Relaxed structures from a DFT study of these cases:
- bis(tert-butylimido)bis(dimethylamido)molybdenum adsorbed on a full inhibitor layer of ethanol (bound by EtOH → C2H5O* + ½ H2; 5.9 per nm²) on bare Mo(110)
- the reaction [C2H5O]* + Mo(NtBu)2(NMe2)2 → NMe2* + [C2H5O]Mo(NtBu)2(NMe2) (Mo(NtBu)2(NMe2)2 = bis(tert-butylimido)bis(dimethylamido)molybdenum) at a full inhibitor layer of ethanol (bound by EtOH → C2H5O* + ½ H2; 5.9 per nm²) on bare Mo(110)
- the reaction Mo(NtBu)2(NMe2)2 → Mo(NtBu)2(NMe2)* + NMe2* (Mo(NtBu)2(NMe2)2 = bis(tert-butylimido)bis(dimethylamido)molybdenum) at a full inhibitor layer of ethanol (bound by EtOH → C2H5O* + ½ H2; 5.9 per nm²) on bare Mo(110)
- the reaction Mo(NtBu)2(NMe2)2 → Mo(NtBu)(NMe2)2* + NtBu* (Mo(NtBu)2(NMe2)2 = bis(tert-butylimido)bis(dimethylamido)molybdenum) at a full inhibitor layer of ethanol (bound by EtOH → C2H5O* + ½ H2; 5.9 per nm²) on bare Mo(110)
- bis(tert-butylimido)bis(dimethylamido)molybdenum adsorbed on a full inhibitor layer of ethanol (bound by EtOH → C2H5O* + ½ H2; 5.9 per nm²), less one molecule per cell, on bare Mo(110)
- the reaction Mo(NtBu)2(NMe2)2 → Mo(NtBu)2(NMe2)* + NMe2* (Mo(NtBu)2(NMe2)2 = bis(tert-butylimido)bis(dimethylamido)molybdenum) at a full inhibitor layer of ethanol (bound by EtOH → C2H5O* + ½ H2; 5.9 per nm²), less one molecule per cell, on bare Mo(110)
- the reaction [C2H5O]* + Mo(NtBu)2(NMe2)2 → NMe2* + [C2H5O]Mo(NtBu)2(NMe2) (Mo(NtBu)2(NMe2)2 = bis(tert-butylimido)bis(dimethylamido)molybdenum) at a full inhibitor layer of ethanol (bound by EtOH → C2H5O* + ½ H2; 5.9 per nm²), less one molecule per cell, on bare Mo(110)
- the reaction Mo(NtBu)2(NMe2)2 → Mo(NtBu)(NMe2)2* + NtBu* (Mo(NtBu)2(NMe2)2 = bis(tert-butylimido)bis(dimethylamido)molybdenum) at a full inhibitor layer of ethanol (bound by EtOH → C2H5O* + ½ H2; 5.9 per nm²), less one molecule per cell, on bare Mo(110)

They can include metastable forms and reference structures, such as a clean host or a free molecule. Learned potentials proposed many of the starting structures, and made any amorphous part.

A slab (C30H75Mo89N4O9), relaxed in r2SCAN+rVV10 with the first 44 atoms held:
207
Lattice="12.9631 0 0 -6.1003 11.8623 0 0 0 32.5" pbc="T T F"
Mo 6.482 0 6
Mo 9.15 0.539 6
Mo 11.819 1.078 6
Mo 1.525 1.618 6
Mo 4.194 2.157 6
Mo 6.863 2.696 6
Mo 9.532 3.235 6
Mo -0.762 3.774 6
Mo 1.906 4.314 6
Mo 4.575 4.853 6
Mo 7.244 5.392 6
Mo -3.05 5.931 6
Mo -0.381 6.47 6
Mo 2.288 7.01 6
Mo 4.957 7.549 6
Mo 7.625 8.088 6
Mo -2.669 8.627 6
Mo 0 9.166 6
Mo 2.669 9.706 6
Mo 5.338 10.245 6
Mo -4.957 10.784 6
Mo -2.288 11.323 6
Mo 0 0 8.223
Mo 2.669 0.539 8.223
Mo 5.338 1.078 8.223
Mo 8.007 1.618 8.223
Mo 10.676 2.157 8.223
Mo 0.381 2.696 8.223
Mo 3.05 3.235 8.223
Mo 5.719 3.774 8.223
Mo 8.388 4.314 8.223
Mo -1.906 4.853 8.223
Mo 0.763 5.392 8.223
Mo 3.431 5.931 8.223
Mo 6.1 6.47 8.223
Mo 8.769 7.01 8.223
Mo -1.525 7.549 8.223
Mo 1.144 8.088 8.223
Mo 3.813 8.627 8.223
Mo 6.482 9.166 8.223
Mo -3.813 9.706 8.223
Mo -1.144 10.245 8.223
Mo 1.525 10.784 8.223
Mo 4.194 11.323 8.223
Mo 6.48 0 10.445
Mo 4.564 4.837 10.433
Mo 9.906 5.901 10.436
Mo -0.372 6.481 10.446
Mo -2.684 8.635 10.442
Mo 0.001 9.192 10.444
Mo -2.287 11.341 10.435
Mo 9.158 0.544 10.454
Mo 11.813 1.068 10.454
Mo 1.541 1.632 10.455
Mo 4.204 2.169 10.454
Mo 6.887 2.699 10.469
Mo 9.544 3.232 10.487
Mo -0.739 3.772 10.454
Mo 1.909 4.32 10.511
Mo 7.259 5.377 10.486
Mo 2.271 7.001 10.522
Mo 4.946 7.549 10.451
Mo 7.629 8.098 10.453
Mo 2.644 9.703 10.464
Mo 5.32 10.245 10.453
Mo -4.975 10.771 10.471
Mo 6.073 6.456 12.473
Mo -1.544 7.58 12.486
Mo 0.072 0.073 12.587
Mo 2.639 0.477 12.596
Mo 5.341 1.164 12.607
Mo 7.99 1.53 12.608
Mo 10.665 2.209 12.623
Mo 0.27 2.638 12.602
Mo 3.083 3.338 12.648
Mo 5.699 3.759 12.638
Mo -1.933 4.96 12.609
Mo 3.445 5.925 12.647
Mo 3.888 8.584 12.626
Mo -3.679 9.786 12.623
Mo -1.105 10.192 12.596
Mo 1.631 10.835 12.612
Mo 4.219 11.155 12.621
Mo 8.812 7.021 12.676
Mo 6.516 9.101 12.707
Mo 8.26 4.361 12.804
Mo 0.603 5.441 12.777
Mo 1.068 8.058 12.761
O 1.377 3.723 14.032
O 9.521 5.42 14.15
O 8.19 8.636 14.063
O 0.458 9.954 14.142
O 5.904 10.872 14.107
O 3.755 1.357 14.19
O 9.26 2.133 14.279
O 3.869 7.272 14.289
N 6.742 4.266 14.46
O 0.852 6.801 14.463
H 6.516 6.415 14.567
H 9.691 0.266 15.026
H 6.732 2.235 15.023
C 6.335 5.485 15.148
H -1.1 6.824 15.146
H -2.273 11.44 15.192
H 0.128 11.63 15.248
C 9.176 1.184 15.349
C 3.519 0.608 15.394
C 1.416 3.481 15.446
H 5.277 5.445 15.408
H 3.61 8.923 15.445
C 0.243 10.555 15.43
C 6.234 11.326 15.437
H 12.182 0.551 15.452
H 8.125 0.903 15.47
C 6.642 3.221 15.478
H 10.783 3.483 15.465
H -1.188 4.922 15.465
C -0.105 7.174 15.457
C 3.46 7.842 15.529
H -0.158 8.26 15.481
C 8.183 8.485 15.502
H 2.434 0.579 15.568
H 1.565 2.407 15.593
C 9.679 5.307 15.574
H -5.656 11.15 15.585
H 3.489 3.979 15.67
H 8.033 7.428 15.719
H 2.393 7.67 15.652
H -2.634 8.539 15.67
H 2.378 5.346 15.832
H -0.71 10.182 15.825
H 0.438 3.74 15.858
C -2.078 4.471 15.9
H 7.319 9.017 15.897
H 5.666 3.28 15.97
H 8.772 4.861 15.985
H -3.181 6.316 15.983
H 2.317 10.547 15.979
C 2.521 4.293 16.069
H 6.902 5.648 16.078
C -3.513 8.984 16.144
H -3.436 10.068 16.059
H 7.41 3.335 16.257
C 1.353 10.304 16.423
H 4.365 10.843 16.411
H 5.301 1.168 16.487
H 5.579 9.568 16.515
C 5.43 10.647 16.517
C 4.221 1.138 16.622
H 5.3 7.471 16.633
C 9.707 1.64 16.693
H 10.791 1.764 16.695
C 4.221 7.338 16.734
H 1.379 9.268 16.757
H 3.877 2.135 16.894
H 0.258 5.59 16.917
C 0.225 6.675 16.852
H 9.252 2.576 17.016
H -1.949 4.387 16.983
H 4.025 6.288 16.951
H 2.527 4.171 17.156
H 1.184 7.062 17.202
H -3.538 8.723 17.205
H 1.199 10.941 17.299
H 9.457 0.875 17.432
H 4.005 0.469 17.458
H -0.548 7.029 17.539
H 5.76 11.011 17.492
H 3.916 7.923 17.606
H -4.552 11.859 17.732
H -2.75 6.581 18.203
H 8.485 4.739 18.315
C 1.375 0.375 18.742
H -2.725 10.327 18.715
H 0.333 0.695 18.815
H 2.018 1.245 18.906
C -2.629 6.536 19.287
C 8.651 4.683 19.394
Mo 6.954 8.41 19.41
H -1.809 5.849 19.518
H 3.278 9.281 19.521
N 7.666 10.022 19.492
H 9.445 3.956 19.591
N 7.968 6.985 19.608
H -2.366 7.534 19.644
C -2.966 10.716 19.707
H 3.516 6.821 19.794
C -4.437 11.138 19.774
H 7.729 4.332 19.861
C 9.026 6.071 19.933
N 5.065 8.244 19.94
H 4.686 10.305 19.879
H -2.303 11.558 19.926
C 4.182 9.376 20.143
H 5.12 6.165 20.186
C 4.444 7.002 20.356
H -2.778 9.925 20.436
H 0.29 0.084 21.242
H 3.852 9.441 21.19
C -4.761 11.655 21.181
H 1.961 0.658 21.429
H 4.182 7.029 21.424
C 9.182 6.018 21.456
H 9.975 5.321 21.739
H -3.535 7.01 21.839
H 8.248 5.696 21.919
H -4.581 10.869 21.916

A slab (C30H75Mo89N4O9, net moment 0.8 μB), relaxed in r2SCAN+rVV10 with the first 44 atoms held:
207
Lattice="12.9631 0 0 -6.1003 11.8623 0 0 0 32.5" pbc="T T F"
Mo 6.482 0 6
Mo 9.15 0.539 6
Mo 11.819 1.078 6
Mo 1.525 1.618 6
Mo 4.194 2.157 6
Mo 6.863 2.696 6
Mo 9.532 3.235 6
Mo -0.762 3.774 6
Mo 1.906 4.314 6
Mo 4.575 4.853 6
Mo 7.244 5.392 6
Mo -3.05 5.931 6
Mo -0.381 6.47 6
Mo 2.288 7.01 6
Mo 4.957 7.549 6
Mo 7.625 8.088 6
Mo -2.669 8.627 6
Mo 0 9.166 6
Mo 2.669 9.706 6
Mo 5.338 10.245 6
Mo -4.957 10.784 6
Mo -2.288 11.323 6
Mo 0 0 8.223
Mo 2.669 0.539 8.223
Mo 5.338 1.078 8.223
Mo 8.007 1.618 8.223
Mo 10.676 2.157 8.223
Mo 0.381 2.696 8.223
Mo 3.05 3.235 8.223
Mo 5.719 3.774 8.223
Mo 8.388 4.314 8.223
Mo -1.906 4.853 8.223
Mo 0.763 5.392 8.223
Mo 3.431 5.931 8.223
Mo 6.1 6.47 8.223
Mo 8.769 7.01 8.223
Mo -1.525 7.549 8.223
Mo 1.144 8.088 8.223
Mo 3.813 8.627 8.223
Mo 6.482 9.166 8.223
Mo -3.813 9.706 8.223
Mo -1.144 10.245 8.223
Mo 1.525 10.784 8.223
Mo 4.194 11.323 8.223
Mo 6.48 0.001 10.446
Mo 4.564 4.839 10.431
Mo 9.906 5.902 10.435
Mo -0.372 6.48 10.445
Mo 4.947 7.55 10.449
Mo -2.684 8.635 10.441
Mo 0.001 9.192 10.443
Mo -2.287 11.341 10.436
Mo 9.158 0.544 10.456
Mo 11.814 1.068 10.454
Mo 1.54 1.632 10.455
Mo 4.204 2.169 10.455
Mo 6.886 2.699 10.469
Mo 9.543 3.232 10.488
Mo -0.739 3.772 10.455
Mo 1.908 4.319 10.511
Mo 7.258 5.377 10.485
Mo 2.27 7 10.519
Mo 7.63 8.098 10.453
Mo 2.643 9.703 10.462
Mo 5.32 10.245 10.454
Mo -4.974 10.771 10.47
Mo 6.071 6.459 12.472
Mo -1.543 7.579 12.485
Mo 0.074 0.074 12.588
Mo 2.64 0.476 12.599
Mo 5.34 1.163 12.61
Mo 7.992 1.528 12.611
Mo 10.666 2.206 12.625
Mo 0.271 2.637 12.605
Mo 3.08 3.341 12.644
Mo 5.699 3.758 12.638
Mo -1.933 4.958 12.607
Mo 3.442 5.926 12.641
Mo 3.887 8.582 12.622
Mo -3.677 9.786 12.623
Mo -1.104 10.189 12.598
Mo 1.631 10.833 12.614
Mo 4.219 11.152 12.621
Mo 8.815 7.018 12.674
Mo 6.518 9.102 12.704
Mo 8.259 4.363 12.796
Mo 0.604 5.44 12.779
Mo 1.073 8.054 12.759
O 1.381 3.718 14.04
O 8.193 8.636 14.068
O 0.459 9.95 14.147
O 5.905 10.876 14.114
O 3.758 1.342 14.203
O 9.522 5.413 14.151
O 9.265 2.119 14.29
O 3.9 7.265 14.291
N 6.746 4.252 14.463
O 0.856 6.799 14.47
H 6.526 6.397 14.573
H 9.701 0.253 15.033
H 6.739 2.219 15.019
H -1.101 6.818 15.14
C 6.34 5.467 15.152
H -2.266 11.421 15.197
H 0.139 11.625 15.257
C 3.523 0.589 15.4
C 9.183 1.17 15.354
H 5.281 5.43 15.409
H 3.61 8.914 15.443
C 0.251 10.548 15.434
C 6.236 11.33 15.439
H 12.176 0.553 15.461
H 8.133 0.885 15.476
C 6.646 3.204 15.477
C 1.426 3.474 15.452
H 10.782 3.472 15.462
H -1.187 4.91 15.464
C -0.108 7.169 15.457
C 3.476 7.831 15.524
H -0.164 8.254 15.484
C 8.183 8.483 15.501
H 2.438 0.555 15.574
H 1.583 2.401 15.597
C 9.679 5.296 15.572
H 2.41 7.644 15.647
H -5.653 11.161 15.586
H 3.498 3.981 15.67
H 8.03 7.425 15.718
H -2.635 8.532 15.677
H 2.383 5.344 15.833
H -0.703 10.178 15.832
H 0.449 3.727 15.87
C -2.077 4.46 15.898
H 7.319 9.019 15.893
H 5.668 3.259 15.966
H 8.772 4.849 15.983
H -3.179 6.305 15.984
H 2.325 10.539 15.979
C 2.53 4.292 16.073
H 6.905 5.625 16.086
C -3.514 8.979 16.149
H -3.433 10.062 16.064
H 7.412 3.316 16.258
C 1.363 10.29 16.424
H 4.372 10.841 16.425
H 5.302 1.154 16.498
H 5.578 9.561 16.494
C 5.438 10.641 16.52
C 4.222 1.119 16.632
H 5.318 7.468 16.619
C 9.711 1.628 16.7
H 10.794 1.757 16.704
C 4.239 7.337 16.733
H 1.391 9.251 16.748
H 3.873 2.116 16.903
H 0.255 5.58 16.91
C 0.214 6.666 16.853
H 9.251 2.563 17.02
H -1.949 4.374 16.981
H 4.046 6.287 16.955
H 2.54 4.173 17.16
H 1.17 7.057 17.21
H -3.536 8.715 17.21
H 1.209 10.921 17.305
H 9.461 0.863 17.441
H 4.008 0.447 17.467
H -0.567 7.01 17.536
H 5.776 10.993 17.497
H 3.934 7.929 17.599
H -4.57 11.831 17.762
H -2.89 6.59 18.189
H 8.35 4.746 18.313
H -2.759 10.29 18.747
C 1.363 0.356 18.77
H 0.324 0.685 18.843
H 2.014 1.22 18.923
C -2.761 6.546 19.272
C 8.527 4.687 19.389
Mo 6.867 8.44 19.449
H 3.243 9.436 19.445
H -1.936 5.863 19.494
H 9.326 3.963 19.573
N 7.835 6.981 19.632
H -2.498 7.545 19.626
N 7.638 10.02 19.55
H 3.371 6.982 19.731
C -2.986 10.69 19.737
C -4.451 11.13 19.813
H 7.612 4.329 19.865
C 8.907 6.071 19.932
H 4.665 10.414 19.864
H -2.315 11.529 19.939
N 4.967 8.339 19.952
C 4.117 9.505 20.109
H 4.925 6.257 20.192
C 4.279 7.121 20.336
H -2.797 9.907 20.474
H 3.742 9.587 21.139
C -4.76 11.664 21.217
H 0.293 0.102 21.284
H 1.969 0.665 21.447
H 3.969 7.161 21.389
C 9.085 6.011 21.453
H 9.88 5.309 21.717
H 9.343 6.998 21.839
H 8.158 5.688 21.93
H -4.577 10.887 21.961

A slab (C18H45Mo88O9), relaxed in r2SCAN+rVV10 with the first 44 atoms held:
160
Lattice="12.9631 0 0 -6.1003 11.8623 0 0 0 25" pbc="T T F"
Mo 6.482 0 6
Mo 9.15 0.539 6
Mo 11.819 1.078 6
Mo 1.525 1.618 6
Mo 4.194 2.157 6
Mo 6.863 2.696 6
Mo 9.532 3.235 6
Mo -0.762 3.774 6
Mo 1.906 4.314 6
Mo 4.575 4.853 6
Mo 7.244 5.392 6
Mo -3.05 5.931 6
Mo -0.381 6.47 6
Mo 2.288 7.01 6
Mo 4.957 7.549 6
Mo 7.625 8.088 6
Mo -2.669 8.627 6
Mo 0 9.166 6
Mo 2.669 9.706 6
Mo 5.338 10.245 6
Mo -4.957 10.784 6
Mo -2.288 11.323 6
Mo 0 0 8.223
Mo 2.669 0.539 8.223
Mo 5.338 1.078 8.223
Mo 8.007 1.618 8.223
Mo 10.676 2.157 8.223
Mo 0.381 2.696 8.223
Mo 3.05 3.235 8.223
Mo 5.719 3.774 8.223
Mo 8.388 4.314 8.223
Mo -1.906 4.853 8.223
Mo 0.763 5.392 8.223
Mo 3.431 5.931 8.223
Mo 6.1 6.47 8.223
Mo 8.769 7.01 8.223
Mo -1.525 7.549 8.223
Mo 1.144 8.088 8.223
Mo 3.813 8.627 8.223
Mo 6.482 9.166 8.223
Mo -3.813 9.706 8.223
Mo -1.144 10.245 8.223
Mo 1.525 10.784 8.223
Mo 4.194 11.323 8.223
Mo 9.163 0.516 10.438
Mo 4.178 2.164 10.44
Mo 9.53 3.232 10.428
Mo 4.939 7.545 10.437
Mo -2.668 8.638 10.421
Mo 2.679 9.708 10.404
Mo 11.821 1.076 10.462
Mo 1.531 1.604 10.466
Mo 6.868 2.707 10.45
Mo -0.755 3.781 10.467
Mo 1.908 4.309 10.452
Mo 4.577 4.871 10.468
Mo 7.249 5.393 10.497
Mo 9.902 5.931 10.467
Mo -0.386 6.467 10.478
Mo 2.288 7.006 10.467
Mo 7.628 8.083 10.466
Mo 0.006 9.168 10.468
Mo 5.35 10.253 10.482
Mo -4.94 10.789 10.461
Mo -2.287 11.313 10.465
Mo 0.382 11.856 10.452
Mo 6.478 9.163 12.545
Mo 5.379 0.997 12.583
Mo 8.011 1.729 12.561
Mo 10.674 2.071 12.615
Mo 0.326 2.765 12.583
Mo 5.689 3.601 12.619
Mo -1.964 4.708 12.611
Mo 3.418 5.867 12.62
Mo 8.856 7.059 12.57
Mo -1.548 7.541 12.632
Mo 1.171 8.14 12.563
Mo 3.855 8.622 12.625
Mo -3.808 9.806 12.632
Mo -1.241 10.214 12.617
Mo 1.525 10.821 12.637
Mo 4.065 11.223 12.606
Mo 2.605 0.643 12.651
Mo 3.147 3.288 12.663
Mo 0.816 5.485 12.706
Mo 6.122 6.528 12.688
Mo 0.013 0.085 12.759
Mo 8.483 4.347 12.756
O -0.329 4.296 14.043
O 11.181 0.495 14.098
O 7.29 3.169 14.121
O 7.797 5.996 14.091
O 4.415 6.993 14.136
O 0.073 7.116 14.106
O 7.494 10.227 14.11
O -0.094 11.327 14.082
O 2.651 2.011 14.303
H 4.502 1.864 15.177
H 6.786 8.614 15.155
H 6.69 1.69 15.366
H 0.942 8.426 15.426
C 7.094 9.649 15.361
C 10.815 0.337 15.475
C 3.449 2.002 15.471
C 7.161 2.674 15.452
C -0.502 4.269 15.459
H 10.063 5.599 15.467
H 3.135 6.176 15.517
C 8.081 6.352 15.455
C 4.085 6.724 15.505
H 8.427 7.387 15.455
C 0.323 7.525 15.463
H 1.821 10.298 15.524
C -0.166 11.12 15.503
H 9.907 0.927 15.639
H -1.644 8.372 15.581
H 4.449 11.146 15.63
H -1.353 3.604 15.656
H -0.76 10.222 15.677
H 6.209 10.176 15.718
H 1.039 2.828 15.766
H 5.447 3.909 15.775
H -0.787 5.27 15.778
H 3.309 8.699 15.782
H 5.392 0.096 15.943
H 8.167 2.522 15.862
H 3.379 2.986 15.949
H 4.852 6.059 15.917
H -3.821 9.348 15.939
H -3.031 11.808 15.901
H -0.074 0.397 16.032
H 1.576 4.492 15.954
H 7.142 6.308 16.019
H 0.916 6.742 15.95
H 7.836 0.08 16.133
H 8.89 4.428 16.055
C 9.155 5.483 16.058
C 1.21 10.988 16.115
C 0.75 3.804 16.153
C -0.959 7.803 16.22
C 6.311 3.555 16.343
C 3.965 7.999 16.307
C 11.93 0.764 16.403
C 3.006 0.908 16.413
H 4.933 8.48 16.446
C -4.763 9.676 16.391
H 11.998 1.847 16.48
H -1.473 6.891 16.521
H 1.974 1.066 16.733
H 6.855 4.413 16.728
H -4.62 10.675 16.796
H 9.351 5.798 17.088
H -0.745 8.383 17.121
H 1.134 10.61 17.139
H 5.944 2.974 17.194
H 0.59 3.734 17.233
H 7.956 9.002 17.217
H 3.639 0.878 17.304
H 3.539 7.788 17.292
H 11.765 0.358 17.405

A slab (C30H75Mo89N4O9), relaxed in r2SCAN+rVV10 with the first 44 atoms held:
207
Lattice="12.9631 0 0 -6.1003 11.8623 0 0 0 32.5" pbc="T T F"
Mo 6.482 0 6
Mo 9.15 0.539 6
Mo 11.819 1.078 6
Mo 1.525 1.618 6
Mo 4.194 2.157 6
Mo 6.863 2.696 6
Mo 9.532 3.235 6
Mo -0.762 3.774 6
Mo 1.906 4.314 6
Mo 4.575 4.853 6
Mo 7.244 5.392 6
Mo -3.05 5.931 6
Mo -0.381 6.47 6
Mo 2.288 7.01 6
Mo 4.957 7.549 6
Mo 7.625 8.088 6
Mo -2.669 8.627 6
Mo 0 9.166 6
Mo 2.669 9.706 6
Mo 5.338 10.245 6
Mo -4.957 10.784 6
Mo -2.288 11.323 6
Mo 0 0 8.223
Mo 2.669 0.539 8.223
Mo 5.338 1.078 8.223
Mo 8.007 1.618 8.223
Mo 10.676 2.157 8.223
Mo 0.381 2.696 8.223
Mo 3.05 3.235 8.223
Mo 5.719 3.774 8.223
Mo 8.388 4.314 8.223
Mo -1.906 4.853 8.223
Mo 0.763 5.392 8.223
Mo 3.431 5.931 8.223
Mo 6.1 6.47 8.223
Mo 8.769 7.01 8.223
Mo -1.525 7.549 8.223
Mo 1.144 8.088 8.223
Mo 3.813 8.627 8.223
Mo 6.482 9.166 8.223
Mo -3.813 9.706 8.223
Mo -1.144 10.245 8.223
Mo 1.525 10.784 8.223
Mo 4.194 11.323 8.223
Mo 6.488 0.005 10.448
Mo 9.158 0.524 10.427
Mo 11.806 1.078 10.446
Mo 4.178 2.177 10.431
Mo -3.048 5.937 10.445
Mo -2.667 8.617 10.402
Mo -4.954 10.775 10.444
Mo 1.515 1.6 10.478
Mo 6.864 2.707 10.454
Mo 9.52 3.233 10.451
Mo -0.763 3.77 10.474
Mo 1.886 4.306 10.482
Mo 4.593 4.886 10.457
Mo 7.257 5.397 10.483
Mo -0.385 6.457 10.472
Mo 2.298 7.015 10.464
Mo 4.945 7.553 10.461
Mo 7.627 8.082 10.465
Mo -0.002 9.163 10.461
Mo 2.676 9.718 10.453
Mo 5.326 10.226 10.505
Mo -2.285 11.317 10.452
Mo 2.636 0.649 12.605
Mo 5.337 1.045 12.577
Mo 8.029 1.68 12.599
Mo 10.681 2.02 12.572
Mo 3.145 3.311 12.586
Mo 5.711 3.626 12.62
Mo 8.482 4.355 12.65
Mo -1.905 4.705 12.587
Mo 3.41 5.891 12.595
Mo 8.834 7.012 12.602
Mo -1.553 7.511 12.599
Mo 1.151 8.108 12.582
Mo 6.514 9.146 12.561
Mo -3.792 9.79 12.578
Mo -1.274 10.22 12.599
Mo 1.467 10.877 12.594
Mo 12.924 0.004 12.671
Mo 0.807 5.446 12.663
Mo 6.138 6.527 12.679
Mo 4.159 11.271 12.694
Mo 0.334 2.596 12.771
Mo 3.661 8.654 12.772
O 2.17 2.231 14.143
O 7.427 3.185 14.093
O -0.31 4.259 14.095
O 4.496 6.886 14.12
O -5.292 10.351 14.077
O -0.252 11.356 14.102
O -0.059 7.295 14.18
O 7.682 6.215 14.26
N 3.792 10.014 14.485
H 1.703 10.258 14.73
H 5.727 9.326 14.901
H 8.628 7.86 15.059
H -0.157 9.097 15.139
H 4.868 0.801 15.335
H -1.728 5.087 15.321
C 2.635 10.366 15.298
C 5.779 0.183 15.354
H 6.641 0.856 15.382
C 2.631 2.727 15.41
H 3.728 2.741 15.379
C -0.957 4.308 15.381
H 4.62 5.284 15.372
C 7.917 7.082 15.374
C -0.114 8.037 15.404
C 4.896 9.819 15.41
H -3.077 11.235 15.366
C 7.803 3.138 15.479
H -1.466 3.345 15.515
H 2.302 3.767 15.487
H 2.32 6.27 15.458
C 4.448 6.363 15.453
C -5.101 10.51 15.494
H 8.608 3.862 15.635
H 6.982 7.604 15.609
H -2.209 7.683 15.585
H -3.201 9.501 15.573
H 8.222 2.145 15.675
H 2.711 11.38 15.702
H 5.251 10.768 15.829
H -5.544 11.469 15.781
C -3.645 10.451 15.872
H 5.267 6.805 16.031
H 0.813 7.868 15.961
H 7.318 9.722 16.021
C 3.122 6.624 16.114
H 5.822 2.71 16.216
H 6.241 4.424 16.188
C -1.328 7.679 16.232
H 2.528 9.683 16.157
H 9.356 5.812 16.348
H 2.969 7.688 16.305
H 4.591 9.178 16.251
C 6.629 3.425 16.381
H 0.55 5.506 16.354
H 10.193 1.206 16.485
H 1.066 1.707 16.476
C -0.025 4.598 16.533
H 2.655 0.946 16.633
C 2.136 1.899 16.573
C 8.457 6.378 16.599
H -1.176 10.504 16.612
C -0.33 11.189 16.602
H 0.661 3.778 16.717
H -1.245 6.702 16.699
H 0.592 10.624 16.734
H 7.725 5.704 17.041
H -1.473 8.414 17.029
H -3.541 10.565 16.957
H 3.065 6.088 17.066
H 8.732 7.126 17.35
H 6.938 3.364 17.429
H -0.619 4.744 17.441
H 5.673 -0.001 17.461
H 2.308 2.436 17.511
C 10.218 1.141 17.583
H 12.26 0.455 17.667
H -0.884 2.215 17.722
H 6.275 8.126 17.827
O 3.512 11.779 17.943
H 9.609 1.967 17.978
C 11.65 1.271 18.063
H 0.884 7.813 18.166
H 4.609 7.85 18.369
C 5.591 8.197 18.684
H 7.527 10.064 18.779
H 1.976 6.818 19.141
H -0.039 9.976 19.123
H 11.699 1.246 19.155
C 1.124 7.499 19.183
N 5.52 9.561 19.168
N 2.556 9.419 19.437
Mo 3.868 10.59 19.396
H 5.974 7.523 19.465
H 0.267 6.959 19.593
C 6.814 10.036 19.616
H 6.738 11.039 20.032
C 1.457 8.716 20.054
C 0.245 9.651 20.125
H 7.232 9.369 20.384
H -0.606 9.139 20.583
H 0.486 10.534 20.719
N 4.044 11.527 20.863
H 10.096 2.316 20.98
H 8.475 1.69 21.319
H 2.739 7.615 21.407
C 1.857 8.256 21.458
C 9.48 1.81 21.727
H 12.13 1.119 21.875
H 1.044 7.695 21.925
C 10.078 0.44 22.069
H 2.094 9.117 22.083
C 11.504 0.609 22.61
H 9.426 2.437 22.619
H 2.093 11.461 22.724
H 5.845 11.497 22.823
C 3.105 11.595 23.109
H 3.519 10.613 23.345
H 11.497 1.199 23.529
H 9.154 0.32 24.028
